Relaxed structures: amorphous Zn72Al18Sn10 oxide

A learned potential made each cell by melting and quenching, and DFT then relaxed it at 0 K.

A cell of the glass, with its volume free (Al8O55Sn5Zn33), relaxed in r2SCAN+rVV10:
101
Lattice="10.7552 0 0 0 10.7552 0 0 0 10.7552" pbc="T T T"
O 10.621 10.232 0.028
Zn 0.282 4.085 0.074
O 3.749 6.889 0.078
O 8.877 7.712 0.114
Zn 4.244 1.237 0.21
O 4.254 3.205 0.309
Zn 1.29 0.859 0.474
Zn 6.051 4.107 0.492
O 2.986 10.575 0.46
O 9.198 4.305 0.678
O 7.423 10.72 0.765
O 5.216 8.879 0.884
Zn 8.594 6.14 1.143
Zn 5.187 6.964 1.322
O 1.667 4.802 1.449
O 6.658 5.738 1.376
Zn 9.243 10.746 1.428
O 6.933 2.796 1.612
O 0.812 7.608 1.717
Al 6.119 10.093 1.721
Zn 3.028 3.487 1.926
O 5.031 0.735 2.053
O 9.932 1.636 2.165
O 2.03 1.757 2.172
Zn 8.783 3.175 2.219
Al 0.712 5.952 2.459
Zn 3.179 0.154 2.622
Al 5.778 2.18 2.737
O 9.718 9.467 2.682
O 9.712 5.968 2.814
Zn 6.093 4.879 3.086
Al 0.531 8.797 3.073
Al 0.563 1.901 3.209
O 4.632 3.456 3.177
O 4.872 6.42 3.297
O 2.127 9.497 3.289
O 6.426 9.593 3.356
O 0.231 3.543 3.676
O 7.819 4.198 3.848
O 1.519 6.114 4.048
Zn 5.929 7.8 4.06
O 6.576 1.782 4.281
Al 8.763 5.729 4.285
Zn 8.867 8.992 4.315
Zn 3.413 5.809 4.354
O 0.857 0.906 4.626
O 7.731 7.142 4.629
O 3.952 0.657 4.738
O 10.687 8.335 4.682
Zn 2.196 10.313 5.094
Sn 5.905 10.668 5.061
Al 7.509 3.002 5.202
O 2.784 4.09 5.217
Sn 0.815 4.486 5.302
Zn 3.872 2.494 5.353
O 9.7 5.163 5.642
O 5.364 8.796 5.677
O 7.857 9.921 5.681
Zn 1.14 7.478 5.761
Zn 10.582 1.309 6.128
O 8.711 2.073 6.141
Zn 5.484 5.114 6.314
O 4.111 6.362 6.253
O 7.126 4.292 6.354
Zn 7.219 8.201 6.421
O 2.232 8.965 6.484
O 5.964 0.841 6.818
O 0.544 3.113 6.842
O 4.58 3.47 6.933
O 1.205 5.912 6.859
Zn 4.011 8.215 6.956
Zn 9.379 3.711 7.059
Zn 7.907 0.502 7.178
Zn 2.937 5.043 7.194
O 0.357 0.437 7.776
Zn 0.943 9.347 7.939
O 7.074 7.223 7.978
Zn 4.702 0.233 8.111
Zn 7.324 5.395 8.126
Zn 1.54 2.239 8.307
Zn 10.581 6.149 8.254
O 10.203 8.101 8.485
O 3.305 1.557 8.608
O 9.136 4.822 8.553
O 4.428 9.171 8.6
O 7.786 10.128 8.747
Sn 4.564 3.132 8.92
O 2.976 4.416 8.972
Zn 8.238 8.294 9.107
O 6.333 4.145 9.317
Zn 10.103 0.798 9.378
O 8.456 1.776 9.379
O 5.665 1.268 9.631
O 1.784 8.569 9.587
Al 7.265 0.59 9.892
Zn 8.377 3.569 9.887
O 0.656 2.33 10.075
O 0.543 6.021 10.096
Zn 2.436 5.628 10.385
Sn 3.594 8.825 10.361
Sn 0.08 8.073 10.562

A cell of the glass, with its volume free (Al8O52Sn4Zn32), relaxed in r2SCAN+rVV10:
96
Lattice="10.5031 0 0 0 10.5031 0 0 0 10.5031" pbc="T T T"
Zn 8.218 9.17 0.111
Zn 7.619 6.08 0.214
O 6.752 7.802 0.297
Zn 1.147 1.11 0.363
O 6.175 4.829 0.406
O 2.89 5.161 0.398
O 2.741 2.324 0.639
Al 6.808 3.209 0.555
O 3.183 7.93 0.742
Zn 6.019 0.229 0.915
O 5.601 2.082 1.057
O 0.324 6.971 1.118
O 3.968 0.12 1.179
Al 9.896 2.909 1.453
O 8.225 3.35 1.634
Zn 4.733 5.243 1.593
Zn 2.11 6.588 1.609
O 10.312 1.206 1.871
O 8.898 8.925 1.953
Al 4.01 1.884 2.093
Zn 2.308 3.975 2.125
O 8.317 6.32 2.177
Sn 4.102 8.834 2.241
Al 9.699 7.406 2.337
Zn 6.989 7.846 2.389
O 5.996 9.525 2.468
O 4.133 3.684 2.586
O 0.432 3.698 2.664
O 5.005 6.924 2.743
Zn 8.002 4.631 3.143
Zn 9.268 10.41 3.051
O 2.49 1.531 3.201
O 2.197 5.667 3.268
O 4.964 1.474 3.666
O 2.949 9.176 3.777
Sn 0.701 1.907 3.87
O 10.468 7.391 3.943
Zn 6.193 0.162 4.13
O 6.347 4.796 4.152
Zn 5.048 3.329 4.332
O 9.271 2.292 4.433
Al 5.664 6.425 4.361
O 0.169 0.024 4.535
Sn 0.727 5.212 4.489
O 7.978 10.25 4.505
O 7.047 7.536 4.577
Zn 1.223 8.851 4.6
Zn 3.524 0.423 4.682
O 9.213 5.089 4.723
Zn 8.802 7.034 5.076
O 1.199 3.326 5.265
O 5.1 9.771 5.624
O 4.614 6.695 5.75
Sn 8.93 0.907 5.882
Zn 8.169 3.793 5.91
O 4.365 3.506 6.105
Zn 6.797 8.985 6.063
O 1.671 5.773 6.154
O 2.853 1.046 6.358
O 7.44 2.12 6.549
Zn 3.464 5.178 6.453
Zn 3.873 8.531 6.478
O 1.886 8.862 6.488
O 9.626 7.265 6.812
Al 0.734 3.012 6.965
O 0.046 1.363 7.073
Al 3.625 2.353 7.175
O 7.16 4.918 7.226
Zn 1.06 7.257 7.17
O 8.083 10.181 7.215
Zn 5.833 6.342 7.326
Zn 1.516 0.085 7.384
O 9.862 4.005 7.394
Zn 8.837 5.736 7.689
O 6.886 7.869 7.724
O 2.187 3.148 7.989
Zn 8.751 8.588 7.956
Zn 6.932 1.146 8.25
O 4.481 5.231 8.249
Zn 5.897 3.77 8.278
O 4.823 1.936 8.442
O 4.057 8.213 8.527
Zn 9.204 3.527 9.139
O 1.489 7.06 9.069
Zn 5.825 8.561 9.243
O 1.999 0.151 9.382
O 7.421 2.84 9.429
Zn 3.448 6.366 9.386
O 9.227 5.745 9.63
O 9.718 8.582 9.581
Zn 2.5 8.828 9.607
O 6.817 10.308 9.743
Zn 2.094 3.697 9.841
Zn 3.792 1.131 9.882
Al 10.447 7.024 9.929
O 0.134 3.01 10.354

A cell of the glass, with its volume free (Al8O55Sn5Zn33), relaxed in r2SCAN+rVV10:
101
Lattice="10.6504 0 0 0 10.6504 0 0 0 10.6504" pbc="T T T"
O 10.196 2.167 0.121
Zn 10.261 4.177 0.249
Zn 6.397 9.107 0.328
O 4.52 9.208 0.349
O 7.385 0.131 0.38
O 0.788 5.775 0.435
Zn 2.668 4.839 0.566
Al 3.128 1.289 0.678
O 3.779 6.519 0.669
O 7.061 7.358 0.718
Zn 6.003 1.502 0.926
O 2.303 2.921 0.933
Zn 8.882 8.032 0.857
Zn 5.567 5.919 1.132
Sn 9.074 0.972 1.238
Zn 1.033 9.43 1.335
O 7.653 2.503 1.376
O 9.73 9.737 1.544
O 2.191 0.194 1.85
Zn 3.877 9.747 2.05
O 4.477 1.12 2.128
Zn 0.855 2.762 2.199
O 10.165 4.292 2.253
Zn 8.243 4.019 2.45
O 6.622 5.139 2.475
Zn 3.182 7.045 2.456
O 9.276 7.153 2.543
O 1.358 7.91 2.68
O 2.23 5.316 2.816
Sn 0.325 6.128 2.796
O 10.128 1.439 3.002
Zn 7.362 6.852 3.233
O 4.073 8.442 3.446
O 7.258 8.753 3.496
Zn 9.128 9.088 3.529
O 1.913 2.339 3.85
Sn 3.82 1.39 4.015
Al 0.85 0.779 4.158
Zn 6.123 4.244 4.193
O 7.929 3.354 4.261
Zn 2.478 4.242 4.333
Zn 2.189 8.776 4.346
O 4.414 3.342 4.351
O 2.442 0.023 4.603
Zn 5.657 8.974 4.55
O 10.556 9.843 4.558
Zn 8.955 1.881 4.744
O 10.437 5.766 4.728
O 5.36 0.332 4.778
O 7.081 5.853 4.941
Zn 8.801 4.895 5.192
O 0.095 1.486 5.706
O 1.954 7.419 5.65
O 8.104 0.506 5.805
Al 6.378 0.759 6.146
Zn 0.107 7.132 6.062
O 2.428 4.114 6.236
Zn 4.293 3.625 6.404
O 5.551 8.259 6.37
Zn 6.321 6.525 6.545
Sn 10.049 10.34 6.558
O 5.735 2.329 6.669
Zn 1.445 2.446 6.722
O 9.421 8.429 6.753
O 8.765 4.096 6.954
Zn 2.636 8.242 7.148
O 5.496 4.906 7.26
O 3.024 1.451 7.407
Zn 7 3.542 7.436
O 1.204 9.818 7.416
O 5.879 0.034 7.695
Zn 1.782 5.021 7.82
O 0.079 6.088 7.949
O 7.941 6.539 7.979
Al 5.459 8.926 8.004
Al 9.181 5.232 8.185
Al 2.435 0.031 8.327
O 0.482 3.232 8.292
Al 8.601 8.177 8.282
O 9.387 0.236 8.361
Zn 4.763 1.577 8.398
O 3.676 9.354 8.401
O 2.538 6.906 8.656
Zn 9.612 2.146 8.751
Zn 7.498 0.322 8.931
O 7.605 2.31 8.907
Zn 4.496 5.332 8.886
O 7.138 8.935 8.879
O 5.086 7.359 9.005
O 2.916 4.306 9.263
Zn 1.835 2.661 9.544
Zn 6.845 6.514 9.604
Sn 0.79 7.153 9.623
O 9.648 8.003 9.713
O 8.837 4.801 9.838
O 2.153 0.778 9.875
Al 3.627 8.002 9.976
O 5.927 4.85 10.181
O 4.617 1.697 10.285
Zn 7.319 3.577 10.317
O 1.902 8.526 10.508

A cell of the glass, with its volume free (Al8O52Sn4Zn32), relaxed in r2SCAN+rVV10:
96
Lattice="10.4706 0 0 0 10.4706 0 0 0 10.4706" pbc="T T T"
O 10.153 3.027 0.176
O 10.278 5.955 0.24
Al 9.217 4.494 0.384
Zn 3.823 4.783 0.375
O 3.012 6.604 0.584
Al 7.826 0.793 0.753
O 7.377 2.456 0.775
O 6.567 10.034 0.78
O 2.555 3.562 0.97
Zn 7.069 8.208 1.037
Zn 4.706 10.254 1.107
O 9.051 8.212 1.288
O 1.227 10.464 1.273
O 5.464 4.638 1.382
Zn 5.772 2.688 1.697
O 8.968 0.634 2.126
Zn 9.798 2.416 2.061
O 9.001 4.475 2.143
O 4.335 1.367 2.234
Zn 10.36 6.2 2.225
Al 2.818 7.475 2.152
Sn 10.23 9.532 2.172
O 3.642 9.05 2.339
O 1.114 7.833 2.468
Zn 2.467 0.584 2.589
Al 2.121 3.613 2.642
O 6.54 7.565 2.758
Zn 5.556 5.751 2.921
O 1.057 2.255 2.988
O 1.324 5.078 3.216
O 3.784 6.563 3.352
Zn 7.758 3.864 3.526
Zn 4.979 8.337 3.531
O 6.287 2.662 3.647
O 3.461 3.554 3.811
Zn 7.865 7.217 4.149
O 0.038 9.635 4.138
O 9.714 6.644 4.16
Sn 4.56 1.943 4.274
O 6.888 5.459 4.345
O 2.886 0.796 4.505
Zn 0.782 7.765 4.537
Zn 10.232 4.85 4.584
Zn 2.85 5.26 4.647
O 9.222 3.157 4.679
Zn 0.741 2.358 4.878
O 4.918 8.787 5.364
Zn 3.114 9.653 5.407
O 8.058 8.634 5.554
O 2.262 7.843 5.725
O 1.165 4.154 5.858
Sn 9.602 10.049 5.864
O 5.37 1.256 6.012
Zn 6.054 5.177 5.999
Zn 6.414 9.862 6.047
O 4.153 5.395 6.127
Zn 8.39 2.412 6.232
O 0.34 1.127 6.265
Zn 4.133 7.314 6.381
O 8.039 0.558 6.69
O 0.099 8.613 6.824
Zn 8.981 7.429 6.935
O 6.904 3.584 7.036
O 3.338 2.731 7.226
O 9.538 5.625 7.165
Zn 2.029 1.294 7.281
Al 0.312 4.385 7.371
O 2.733 9.895 7.379
O 6.95 6.151 7.472
Al 1.77 8.333 7.531
Sn 5.252 2.565 7.719
Zn 3.254 4.736 7.735
O 9.442 3.261 7.806
Al 8.125 4.724 7.882
O 5.957 8.985 7.871
O 3.143 7.169 8.113
Zn 4.417 10.137 8.372
Al 6.734 7.545 8.519
Zn 7.357 10.32 8.603
O 1.511 4.647 8.663
O 8.346 8.167 8.698
O 5.706 1.059 8.853
O 4.779 4.23 9.029
O 1.276 1.306 9.078
Zn 9.787 1.79 9.088
O 1.051 8.256 9.257
O 8.024 4.847 9.626
O 8.742 0.388 9.758
Zn 1.501 6.321 9.786
Zn 4.062 7.72 9.785
Zn 9.716 7.819 9.95
Zn 1.749 10.058 9.934
Zn 1.548 2.97 9.993
Zn 6.238 5.09 10.14
O 5.972 7.143 10.065
O 3.669 9.603 10.068

A cell of the glass, with its volume free (Al8O54Sn5Zn32), relaxed in r2SCAN+rVV10:
99
Lattice="10.7047 0 0 0 10.7047 0 0 0 10.7047" pbc="T T T"
Zn 9.225 8.137 0.274
O 4.601 5.305 0.421
O 2.027 10.478 0.381
Zn 8.021 0.761 0.501
Sn 2.852 4.289 0.566
O 9.595 10.117 0.613
Zn 1.045 6.807 0.658
O 1.297 2.923 0.753
Zn 4.54 7.177 1.005
Zn 5.801 3.552 1.108
Zn 8.773 5.132 1.059
O 6.71 10.006 1.246
Zn 5.245 0.756 1.487
O 4.011 2.886 1.509
O 9.79 6.761 1.541
O 2.635 7.776 1.55
O 6.886 1.885 1.776
O 7.165 4.523 2.121
O 1.71 5.125 2.075
Zn 2.267 9.689 2.115
O 6.021 7.399 2.217
Al 0.743 3.616 2.307
O 9.726 3.864 2.265
Al 6.825 8.898 2.624
Zn 9.658 10.261 2.612
O 3.813 0.193 2.722
Sn 8.137 2.85 3.037
O 8.55 8.704 3.017
Zn 3.25 2.135 3.129
Zn 2.295 6.726 3.137
Al 9.421 7.155 3.281
O 0.793 10.194 3.3
O 9.315 1.27 3.422
Zn 6.559 5.941 3.381
O 1.459 2.676 3.564
O 0.362 7.199 3.929
O 5.936 9.503 4.046
Al 4.237 9.967 4.149
Zn 0.397 1.255 4.286
O 8.328 6.239 4.283
O 3.146 8.609 4.373
O 4.471 2.817 4.505
Zn 1.192 8.924 4.643
O 7.564 3.263 4.848
O 2.722 5.965 4.834
Zn 4.066 4.61 5.036
O 5.602 5.893 5.145
O 3.969 0.201 5.589
Zn 0.954 6.389 5.573
Zn 4.047 7.205 5.628
Zn 6.45 9.073 5.839
Zn 7.45 5.609 5.974
O 1.027 1.071 6.082
Sn 4.174 2.05 6.311
O 0.572 8.433 6.42
Al 7.606 2.665 6.464
O 8.03 9.569 6.578
O 3.156 3.747 6.692
O 4.949 8.463 6.866
Zn 9.423 8.288 7.003
O 8.807 1.549 7.096
O 6.061 2.069 7.133
Zn 0.938 10.233 7.119
O 0.604 5.904 7.331
Zn 3.737 9.921 7.264
Zn 0.011 2.008 7.382
O 8.022 4.116 7.354
O 8.493 6.684 7.399
Al 8.341 0.032 7.842
O 3.096 6.469 7.754
Zn 9.687 5.027 7.925
O 3.973 1.061 8.07
Sn 2.097 4.699 8.158
Zn 1.472 7.56 8.292
O 9.88 9.979 8.334
O 0.328 3.61 8.376
Zn 4.702 7.257 8.445
O 2.261 9.416 8.429
O 6.045 5.903 8.511
Al 5.598 1.371 8.941
Al 7.634 6.465 8.947
O 6.983 0.181 9.005
O 0.982 1.155 9.091
Zn 7.894 3.41 9.28
Zn 5.073 4.501 9.279
O 3.298 3.496 9.388
Zn 2.825 1.537 9.776
O 6.076 2.911 9.78
O 8.571 5.22 9.833
O 7.743 7.938 9.846
O 1.742 5.528 10.044
O 0.368 8.077 9.963
Sn 0.41 10.122 9.961
Zn 0.01 2.642 10.116
O 4.748 8.303 10.075
Zn 6.431 9.295 10.133
Zn 3.469 9.666 10.121
O 8.928 2.114 10.202
O 4.625 0.633 10.35

A cell of the glass, with its volume free (Al8O52Sn4Zn32), relaxed in r2SCAN+rVV10:
96
Lattice="10.5527 0 0 0 10.5527 0 0 0 10.5527" pbc="T T T"
O 1.936 3.752 0.075
Zn 9.072 2.995 0.325
Al 10.475 5.741 0.26
O 8.893 6.571 0.347
Al 5.281 1.229 0.593
O 0.848 10.169 0.805
Zn 5.675 8.595 0.858
O 3.594 1.053 0.983
Zn 1.91 8.441 1.12
O 7.762 4.08 1.199
Al 7.897 5.771 1.529
O 10.362 2.145 1.645
O 6.353 6.722 1.684
O 3.896 8.11 1.673
Zn 8.384 9.689 1.706
Zn 1.331 3.607 1.906
O 10.527 5.088 1.914
Sn 4.383 6.09 1.86
O 6.27 1.5 2.01
Al 0.285 0.515 2.178
Zn 6.47 3.376 2.454
O 2.623 5.61 2.613
O 6.746 9.166 2.585
Zn 3.348 1.133 2.848
O 1.009 8.197 2.845
O 5.026 4.488 2.893
O 9.289 0.144 3.028
Zn 9.001 2.132 3.214
O 8.328 6.232 3.223
Zn 0.919 6.334 3.167
O 2.564 2.831 3.28
O 1.439 0.239 3.522
Zn 6.268 0.338 3.545
Zn 3.908 8.735 3.528
Sn 6.876 7.475 3.72
O 4.393 0.028 4.013
O 7.797 3.456 3.952
Zn 3.415 4.418 3.997
Zn 9.41 4.744 3.981
O 4.957 7.157 4.12
O 10.419 2.953 4.305
Al 1.189 9.138 4.289
Zn 1.455 1.945 4.606
O 0.276 5.708 4.911
O 7.261 0.839 5.103
O 2.698 8.683 5.128
Zn 8.911 10.35 5.239
O 7.628 8.405 5.289
O 10.442 9.214 5.432
Zn 7.37 2.839 5.678
O 3.042 5.21 5.719
Zn 3.487 10.41 5.814
Zn 4.069 6.968 5.949
O 2.402 1.473 6.234
Zn 10.293 3.058 6.201
Al 1.351 5.46 6.256
O 9.762 1.155 6.597
Zn 6.277 0.304 6.696
Zn 3.031 3.248 6.931
O 8.667 3.795 6.902
O 5.876 6.85 6.889
Zn 10.087 8.024 6.874
Al 7.219 7.99 6.954
O 1.184 3.922 7.187
O 4.644 10.127 7.245
Zn 0.901 0.46 7.281
O 6.563 2.181 7.406
O 0.922 6.729 7.37
O 7.428 9.596 7.696
O 8.562 7.117 7.785
Zn 8.599 2.046 7.898
O 3.573 7.16 7.975
O 4.315 4.057 8.088
O 0.477 9.279 8.248
Zn 8.607 5.162 8.271
Al 5.864 3.292 8.559
Sn 5.183 6.126 8.703
O 6.734 4.806 8.827
Sn 1.843 7.833 8.756
Zn 4.702 9.239 8.897
O 1.099 1.345 9.03
Zn 0.891 3.284 9.104
Zn 7.448 10.513 9.408
O 9.938 4.457 9.64
O 6.045 7.775 9.559
Zn 8.093 7.752 9.633
O 8.707 1.465 9.679
Zn 10.239 10.5 9.747
O 2.929 9.189 9.778
O 5.328 2.58 10.055
Zn 2.334 0.499 10.238
Zn 3.718 3.708 10.231
O 5.77 10.299 10.345
O 1.147 6.98 10.427
O 4.334 5.566 10.473
O 8.7 9.396 10.46
